Relaxed structures: Im-3m Na(110) on P63/mmc Ti(0001)

5 cells of Na(110) on 8 of Ti(0001), with [1-10] along [11-20]; the film is strained by −0.9% and −2.9% in the plane and +2.1% along its normal. The learned potential PET-MAD placed the film on the substrate, for up to three pairs of terminations. DFT then relaxed up to 6 Å on each side of the interface, with the rest of the substrate held and the rest of the film rigid, and the same atoms of each slab alone.

The interface (Na20Ti40), relaxed in r2SCAN+rVV10:
60
Lattice="-5.86 0 0 2.93 -10.1498 0 0 0 34.56" pbc="T T F"
Ti -1.474 -9.303 6.799
Ti 1.456 -9.303 6.799
Ti -2.939 -6.765 6.799
Ti -0.009 -6.765 6.799
Ti -4.404 -4.228 6.799
Ti -1.474 -4.228 6.799
Ti -2.939 -1.69 6.799
Ti -0.009 -1.69 6.799
Ti -2.93 -8.459 8.97
Ti 0 -8.459 8.97
Ti -1.465 -5.922 8.97
Ti 1.465 -5.922 8.97
Ti -2.93 -3.384 8.97
Ti 0 -3.384 8.97
Ti -4.395 -0.847 8.97
Ti -1.465 -0.847 8.97
Ti -1.465 -9.304 11.329
Ti 1.465 -9.304 11.329
Ti -2.93 -6.766 11.329
Ti 0 -6.766 11.329
Ti -4.395 -4.229 11.329
Ti -1.465 -4.229 11.329
Ti -2.93 -1.692 11.329
Ti 0 -1.692 11.329
Ti -0.002 -3.388 13.641
Ti -0.001 -8.456 13.685
Ti -2.931 -8.448 13.669
Ti -1.462 -5.912 13.666
Ti 1.454 -5.909 13.666
Ti -2.931 -3.362 13.709
Ti -4.393 -0.833 13.668
Ti -1.475 -0.835 13.665
Ti -2.934 -6.727 15.826
Ti -0.003 -1.719 15.805
Ti -1.485 -9.301 15.872
Ti 1.491 -9.304 15.865
Ti -0.001 -6.782 15.875
Ti -4.417 -4.224 15.862
Ti -1.439 -4.231 15.862
Ti -2.933 -1.634 15.894
Na 0.06 -9.387 18.813
Na -2.866 -7.432 18.828
Na 0.061 -5.318 18.803
Na -2.872 -3.32 18.791
Na 0.066 -1.231 18.82
Na -2.831 -9.395 21.934
Na 0.098 -7.362 21.905
Na -2.832 -5.334 21.9
Na 0.099 -3.3 21.907
Na -2.832 -1.274 21.899
Na 0.1 -9.392 25.003
Na -2.83 -7.362 25.003
Na 0.1 -5.332 25.003
Na -2.83 -3.302 25.003
Na 0.1 -1.272 25.003
Na -2.824 -9.391 27.955
Na 0.106 -7.361 27.955
Na -2.824 -5.331 27.955
Na 0.106 -3.301 27.955
Na -2.824 -1.271 27.955

The strained slab of Im-3m Na(110) alone (Na20), relaxed in r2SCAN+rVV10:
20
Lattice="-5.86 0 0 2.93 -10.1498 0 0 0 22.4" pbc="T T F"
Na 0.112 -9.38 6.76
Na -2.818 -7.35 6.76
Na 0.112 -5.32 6.76
Na -2.818 -3.29 6.76
Na 0.112 -1.26 6.76
Na -2.825 -9.38 9.707
Na 0.105 -7.35 9.707
Na -2.825 -5.32 9.707
Na 0.105 -3.29 9.707
Na -2.825 -1.26 9.707
Na 0.108 -9.386 12.688
Na -2.822 -7.356 12.688
Na 0.108 -5.326 12.688
Na -2.822 -3.296 12.688
Na 0.108 -1.266 12.688
Na -2.815 -9.385 15.64
Na 0.115 -7.355 15.64
Na -2.815 -5.325 15.64
Na 0.115 -3.295 15.64
Na -2.815 -1.265 15.64
